Relaxed crystal structures

NiCr2ZrO6 (P-3m1), relaxed in r2SCAN+U:
{"group": "P-3m1", "cell": {"a": 3.077, "c": 15.549}, "sites": [["Ni", "1a", 0, 0, 0], ["Cr", "2c", 0, 0, 0.1641], ["Zr", "1b", 0, 0, 0.5], ["O", "2d", "1/3", "2/3", 0.0781], ["O", "2d", "1/3", "2/3", 0.5671], ["O", "2d", "1/3", "2/3", 0.7869]]}

NiCr2ZrO6 (R3), relaxed in r2SCAN+U:
{"group": "R3", "cell": {"a": 5.108, "c": 14.003}, "sites": [["Ni", "3a", 0, 0, 0.146], ["Cr", "3a", 0, 0, 0.3484], ["Cr", "3a", 0, 0, 0.6586], ["Zr", "3a", 0, 0, 0.8604], ["O", "9b", 0.2961, -0.0144, 0.2559], ["O", "9b", 0.7035, 0.0118, 0.7493]]}

NiCr2ZrO6 (R3), relaxed in r2SCAN+U:
{"group": "R3", "cell": {"a": 5.139, "c": 13.794}, "sites": [["Ni", "3a", 0, 0, 0.143], ["Zr", "3a", 0, 0, 0.3473], ["Cr", "3a", 0, 0, 0.6426], ["Cr", "3a", 0, 0, 0.841], ["O", "9b", 0.3154, -0.0018, 0.2429], ["O", "9b", 0.7067, -0.0046, 0.743]]}

NiCr2ZrO6 (Pna21), relaxed in r2SCAN+U:
{"group": "Pna2_1", "cell": {"a": 5.124, "b": 8.236, "c": 9.959}, "sites": [["Zr", "4a", 0.19, 0.0902, 0.5807], ["Cr", "4a", 0.7808, 0.0332, 0.8029], ["Ni", "4a", 0.3087, 0.1551, 0.0301], ["Cr", "4a", 0.7133, 0.1622, 0.3059], ["O", "4a", 0.8784, 0.3367, 0.4074], ["O", "4a", 0.4002, 0.4931, 0.418], ["O", "4a", 0.5272, 1.0133, 0.1932], ["O", "4a", 0.0269, 0.142, 0.1879], ["O", "4a", 0.8758, 0.193, 0.6649], ["O", "4a", 0.661, 0.1438, 0.9576]]}

NiCr2ZrO6 (Ibca), relaxed in r2SCAN+U:
{"group": "Ibca", "cell": {"a": 9.607, "b": 9.665, "c": 9.314}, "sites": [["Cr", "8b", 0.25, 0.25, 0.25], ["Zr", "8c", 0.9586, 0, 0.25], ["Ni", "8d", 0.25, 0.9648, 0], ["Cr", "8e", 0, 0.25, 0.9601], ["O", "16f", 0.3867, 0.1592, 0.3861], ["O", "16f", 0.3852, 0.3795, 0.168], ["O", "16f", 0.1542, 0.3778, 0.3965]]}

NiCr2ZrO6 (Pc), relaxed in r2SCAN+U:
{"group": "Pn", "cell": {"a": 5.024, "b": 5.291, "c": 7.607, "beta": 88.93}, "sites": [["Ni", "2a", 0.753, 0.7645, 0.111], ["Zr", "2a", 0.2206, 0.6824, 0.8492], ["Cr", "2a", 0.7602, 0.1989, 0.9035], ["Cr", "2a", 0.2532, 0.2613, 0.1071], ["O", "2a", 0.6049, 0.8428, 0.8392], ["O", "2a", 0.6001, 0.1051, 0.139], ["O", "2a", 0.428, 0.5781, 0.2002], ["O", "2a", 0.4095, 0.3373, 0.8674], ["O", "2a", 0.0654, -0.0243, -0.0026], ["O", "2a", 0.9479, 0.46, 0.0353]]}

NiCr2ZrO6 (Pca21), relaxed in r2SCAN+U:
{"group": "Pca2_1", "cell": {"a": 5.448, "b": 5.015, "c": 14.731}, "sites": [["Ni", "4a", 0.2115, 0.2428, 0.128], ["Cr", "4a", 0.2801, 0.2415, 0.889], ["Cr", "4a", 0.6219, 0.2529, 0.0344], ["Zr", "4a", 0.2967, 0.7222, 0.2595], ["O", "4a", 0.291, 0.4094, 0.006], ["O", "4a", 0.6552, 0.8999, 0.2605], ["O", "4a", 0.5467, 0.4151, 0.1642], ["O", "4a", 0.9061, 0.0665, 0.0868], ["O", "4a", 0.9853, 0.4455, 0.8396], ["O", "4a", 0.6156, 0.0997, 0.9113]]}

NiCr2ZrO6 (P-1), relaxed in r2SCAN+U:
{"group": "P-1", "cell": {"a": 5.441, "b": 5.051, "c": 30.045, "alpha": 96.48, "beta": 86.34, "gamma": 90}, "sites": [["Cr", "2i", 0.1594, 0.025, 0.0371], ["Cr", "2i", 0.6594, 0.5248, 0.0371], ["Cr", "2i", 0.7229, 0.0555, 0.0839], ["Cr", "2i", 0.2229, 0.5571, 0.0839], ["Cr", "2i", 0.0386, 0.1075, 0.1584], ["Cr", "2i", 0.5386, 0.6051, 0.1584], ["Cr", "2i", 0.6014, 0.1307, 0.2035], ["Cr", "2i", 0.1014, 0.6424, 0.2035], ["Zr", "2i", -0.0848, 0.229, 0.2897], ["Zr", "2i", 0.4148, 0.6595, 0.2897], ["Zr", "2i", 0.4054, 0.2182, 0.3685], ["Zr", "2i", -0.0953, 0.7762, 0.368], ["Ni", "2i", 0.3929, 0.8816, 0.4546], ["Ni", "2i", 0.8862, 0.9041, 0.4605], ["Ni", "2i", 0.1341, 0.3909, 0.4572], ["Ni", "2i", 0.6443, 0.3936, 0.4578], ["O", "2i", 0.8254, 0.1706, 0.0236], ["O", "2i", 0.3254, 0.3611, 0.0236], ["O", "2i", 0.9413, 0.7374, 0.0603], ["O", "2i", 0.4413, 0.8436, 0.0603], ["O", "2i", 0.0561, 0.2197, 0.0976], ["O", "2i", 0.5561, 0.4113, 0.0976], ["O", "2i", 0.7098, 0.9352, 0.1441], ["O", "2i", 0.2099, 0.7582, 0.1441], ["O", "2i", 0.8196, 0.4234, 0.1804], ["O", "2i", 0.3196, 0.3187, 0.1804], ["O", "2i", -0.0669, 0.9992, 0.2218], ["O", "2i", 0.433, 0.7985, 0.2219], ["O", "2i", 0.5717, 0.3177, 0.2612], ["O", "2i", 0.0716, 0.533, 0.2612], ["O", "2i", 0.1519, 0.9794, 0.3215], ["O", "2i", 0.6513, 0.952, 0.3215], ["O", "2i", 0.1837, 0.4813, 0.3374], ["O", "2i", 0.6848, 0.4707, 0.3373], ["O", "2i", 0.1548, 0.0279, 0.4114], ["O", "2i", 0.4041, 0.519, 0.4187], ["O", "2i", 0.6563, 0.0335, 0.411], ["O", "2i", 0.9017, 0.5626, 0.4205], ["O", "2i", 0.3771, 0.2399, 0.4982], ["O", "2i", 0.8725, 0.2508, 0.5007]]}

NiCr2ZrO6 (R-3), relaxed in r2SCAN+U:
{"group": "R-3", "cell": {"a": 5.098, "c": 28.201}, "sites": [["Ni", "6c", 0, 0, 0.0704], ["Cr", "6c", 0, 0, 0.1709], ["Cr", "6c", 0, 0, 0.3264], ["Zr", "6c", 0, 0, 0.4266], ["O", "18f", 0.6999, 0.0139, 0.127], ["O", "18f", 0.2965, -0.0113, 0.3734]]}

NiZrO3 (Pnma), relaxed in r2SCAN+U:
{"group": "Pbnm", "cell": {"a": 5.023, "b": 5.419, "c": 7.709}, "sites": [["Zr", "4c", 0.9641, 0.0777, 0.25], ["Ni", "4b", 0.5, 0, 0], ["O", "4c", 0.1606, 0.4289, 0.25], ["O", "8d", 0.6837, 0.3126, 0.0808]]}

NiCr2ZrO6 (Pc), relaxed in r2SCAN+U:
{"group": "Pa", "cell": {"a": 5.408, "b": 4.995, "c": 29.938, "beta": 92.84}, "sites": [["Ni", "2a", 0.229, 0.2398, 0.0634], ["Ni", "2a", 0.2782, 0.2525, 0.1932], ["Ni", "2a", 0.3156, 0.251, 0.3234], ["Ni", "2a", 0.3494, 0.2463, 0.4524], ["Zr", "2a", 0.3379, 0.717, 0.1273], ["Zr", "2a", 0.2204, 0.7894, 0.2586], ["Zr", "2a", 0.4107, 0.7132, 0.3889], ["Zr", "2a", 0.2917, 0.7835, 0.5177], ["Cr", "2a", 0.3846, 0.261, 0.5815], ["Cr", "2a", 0.7507, 0.2507, 0.6535], ["Cr", "2a", 0.3455, 0.2502, 0.7012], ["Cr", "2a", 0.7112, 0.2499, 0.7752], ["Cr", "2a", 0.3052, 0.2499, 0.8224], ["Cr", "2a", 0.6702, 0.2496, 0.8964], ["Cr", "2a", 0.2642, 0.2518, 0.9435], ["Cr", "2a", 0.6259, 0.2547, 0.017], ["O", "2a", 0.2903, 0.4099, 0.0029], ["O", "2a", 0.917, 0.0681, 0.0433], ["O", "2a", 0.5666, 0.4197, 0.0819], ["O", "2a", 0.6877, 0.9097, 0.1293], ["O", "2a", 0.5803, 0.4367, 0.1699], ["O", "2a", 0.9738, 0.0637, 0.2148], ["O", "2a", 0.8691, 0.5881, 0.2581], ["O", "2a", 0.9991, 0.0645, 0.3021], ["O", "2a", 0.6325, 0.4347, 0.3451], ["O", "2a", 0.7624, 0.9096, 0.3878], ["O", "2a", 0.6569, 0.433, 0.4326], ["O", "2a", 0.0419, 0.0697, 0.4728], ["O", "2a", 0.9291, 0.6012, 0.5177], ["O", "2a", 0.0825, 0.0549, 0.5587], ["O", "2a", 0.7249, 0.3987, 0.5921], ["O", "2a", 0.4073, 0.0987, 0.6407], ["O", "2a", 0.5484, 0.5552, 0.6772], ["O", "2a", 0.6888, 0.0971, 0.7144], ["O", "2a", 0.3685, 0.4039, 0.7617], ["O", "2a", 0.5082, 0.9451, 0.7987], ["O", "2a", 0.6481, 0.4032, 0.8357], ["O", "2a", 0.328, 0.0954, 0.8828], ["O", "2a", 0.4673, 0.5547, 0.9195], ["O", "2a", 0.606, 0.0957, 0.9574]]}

NiCr2ZrO6 (P2/c), relaxed in r2SCAN+U:
{"group": "P2/c", "cell": {"a": 14.871, "b": 5.014, "c": 5.421, "beta": 82.71}, "sites": [["Ni", "4g", 0.0451, 0.243, 0.0395], ["Zr", "4g", 0.1763, 0.7161, 0.0757], ["Cr", "4g", 0.3056, 0.2387, 0.9552], ["Cr", "4g", 0.4513, 0.2492, 0.558], ["O", "2e", 0, 0.9246, 0.25], ["O", "4g", 0.0867, 0.4303, 0.3415], ["O", "4g", 0.177, 0.9014, 0.4359], ["O", "4g", 0.2597, 0.446, 0.267], ["O", "4g", 0.3273, 0.1007, 0.6106], ["O", "4g", 0.4259, 0.4009, 0.9071], ["O", "2f", 0.5, 0.0548, 0.25]]}

NiCr2ZrO6 (P21/c), relaxed in r2SCAN+U:
{"group": "P2_1/c", "cell": {"a": 14.657, "b": 5.013, "c": 5.465, "beta": 85.85}, "sites": [["Cr", "4e", 0.0751, 0.0037, 0.1536], ["Ni", "4e", 0.1669, 0.9949, 0.7285], ["Zr", "4e", 0.2979, 0.473, 0.7921], ["Cr", "4e", 0.4288, 0.9914, 0.6879], ["O", "4e", 0.0433, 0.1653, 0.8328], ["O", "4e", 0.1317, 0.8226, 0.4232], ["O", "4e", 0.2049, 0.1686, 0.051], ["O", "4e", 0.3007, 0.6477, 0.1502], ["O", "4e", 0.3807, 0.1947, 0.9934], ["O", "4e", 0.4484, 0.853, 0.3463]]}

NiCr2ZrO6 (P2/c), relaxed in r2SCAN+U:
{"group": "P2/c", "cell": {"a": 29.787, "b": 5.004, "c": 5.408, "beta": 92.58}, "sites": [["Ni", "4g", 0.023, 0.2393, 0.0615], ["Ni", "4g", 0.1519, 0.2466, 0.0996], ["Zr", "4g", 0.0874, 0.7126, 0.162], ["Zr", "4g", 0.2177, 0.7842, 0.0413], ["Cr", "4g", 0.2817, 0.2613, 0.1322], ["Cr", "4g", 0.3541, 0.2507, 0.4964], ["Cr", "4g", 0.402, 0.2502, 0.0898], ["Cr", "4g", 0.4763, 0.25, 0.4537], ["O", "2e", 0, 0.9235, 0.25], ["O", "4g", 0.0436, 0.432, 0.3829], ["O", "4g", 0.0875, 0.9116, 0.5118], ["O", "4g", 0.1313, 0.4346, 0.4066], ["O", "4g", 0.173, 0.0674, 0.7936], ["O", "4g", 0.2177, 0.6003, 0.6787], ["O", "4g", 0.2591, 0.0544, 0.8308], ["O", "4g", 0.2926, 0.399, 0.4721], ["O", "4g", 0.3413, 0.0987, 0.1533], ["O", "4g", 0.378, 0.5548, 0.2933], ["O", "4g", 0.4153, 0.0969, 0.4327], ["O", "4g", 0.4629, 0.4038, 0.1111], ["O", "2f", 0.5, 0.9454, 0.25]]}

NiCr2ZrO6 (Pca21), relaxed in r2SCAN+U:
{"group": "Pca2_1", "cell": {"a": 5.417, "b": 5.078, "c": 14.718}, "sites": [["Cr", "4a", 0.218, 0.2374, 0.128], ["Cr", "4a", 0.2765, 0.2363, 0.8878], ["Ni", "4a", 0.6441, 0.2714, 0.0265], ["Zr", "4a", 0.2966, 0.7218, 0.2608], ["O", "4a", 0.2857, 0.3745, 0.009], ["O", "4a", 0.6646, 0.8914, 0.2573], ["O", "4a", 0.5245, 0.4405, 0.1699], ["O", "4a", 0.8897, 0.0917, 0.1063], ["O", "4a", 0.9824, 0.4471, 0.8425], ["O", "4a", 0.6172, 0.1002, 0.904]]}

NiCr2ZrO6 (P-1), relaxed in r2SCAN+U:
{"group": "P-1", "cell": {"a": 5.022, "b": 5.829, "c": 7.55, "alpha": 100.15, "beta": 97.37, "gamma": 90.24}, "sites": [["Ni", "2i", 0.1176, 0.172, 0.1636], ["Cr", "2i", 0.3811, 0.5773, 0.8388], ["Cr", "2i", 0.3951, 0.0893, 0.8325], ["Zr", "2i", 0.1747, 0.7411, 0.4659], ["O", "2i", 0.0371, 0.5579, 0.671], ["O", "2i", 0.0454, 0.029, 0.672], ["O", "2i", 0.2611, 0.8831, 0.989], ["O", "2i", 0.2854, 0.3584, 0.9962], ["O", "2i", 0.4707, 0.6942, 0.3092], ["O", "2i", 0.4984, 0.2046, 0.3133]]}

NiCr2ZrO6 (P-1), relaxed in r2SCAN+U+rVV10:
{"group": "P-1", "cell": {"a": 5.003, "b": 5.812, "c": 7.533, "alpha": 100.11, "beta": 97.36, "gamma": 90.22}, "sites": [["Ni", "2i", 0.1177, 0.1718, 0.1635], ["Cr", "2i", 0.3807, 0.5774, 0.839], ["Cr", "2i", 0.3945, 0.0896, 0.8325], ["Zr", "2i", 0.1751, 0.7411, 0.4661], ["O", "2i", 0.0364, 0.5581, 0.6712], ["O", "2i", 0.0445, 0.0289, 0.6723], ["O", "2i", 0.2609, 0.8826, 0.9895], ["O", "2i", 0.2837, 0.359, 0.9964], ["O", "2i", 0.4727, 0.6939, 0.3098], ["O", "2i", 0.4977, 0.2043, 0.3135]]}

NiCr2ZrO6 (P2/c), relaxed in r2SCAN+U+rVV10:
{"group": "P2/c", "cell": {"a": 29.569, "b": 4.993, "c": 5.406, "beta": 92.65}, "sites": [["Ni", "4g", 0.0228, 0.2403, 0.062], ["Ni", "4g", 0.1513, 0.2467, 0.0999], ["Zr", "4g", 0.0875, 0.7139, 0.1646], ["Zr", "4g", 0.2164, 0.783, 0.0387], ["Cr", "4g", 0.2808, 0.2607, 0.1305], ["Cr", "4g", 0.3535, 0.2507, 0.4957], ["Cr", "4g", 0.4016, 0.2501, 0.0892], ["Cr", "4g", 0.4762, 0.25, 0.4536], ["O", "2e", 0, 0.9219, 0.25], ["O", "4g", 0.0437, 0.4311, 0.3836], ["O", "4g", 0.0871, 0.9103, 0.514], ["O", "4g", 0.1319, 0.4309, 0.4094], ["O", "4g", 0.1713, 0.0713, 0.7909], ["O", "4g", 0.2168, 0.6016, 0.6764], ["O", "4g", 0.258, 0.0552, 0.8289], ["O", "4g", 0.2916, 0.3987, 0.471], ["O", "4g", 0.3407, 0.0981, 0.1525], ["O", "4g", 0.3774, 0.5553, 0.2927], ["O", "4g", 0.415, 0.0967, 0.4323], ["O", "4g", 0.4627, 0.4043, 0.1111], ["O", "2f", 0.5, 0.945, 0.25]]}
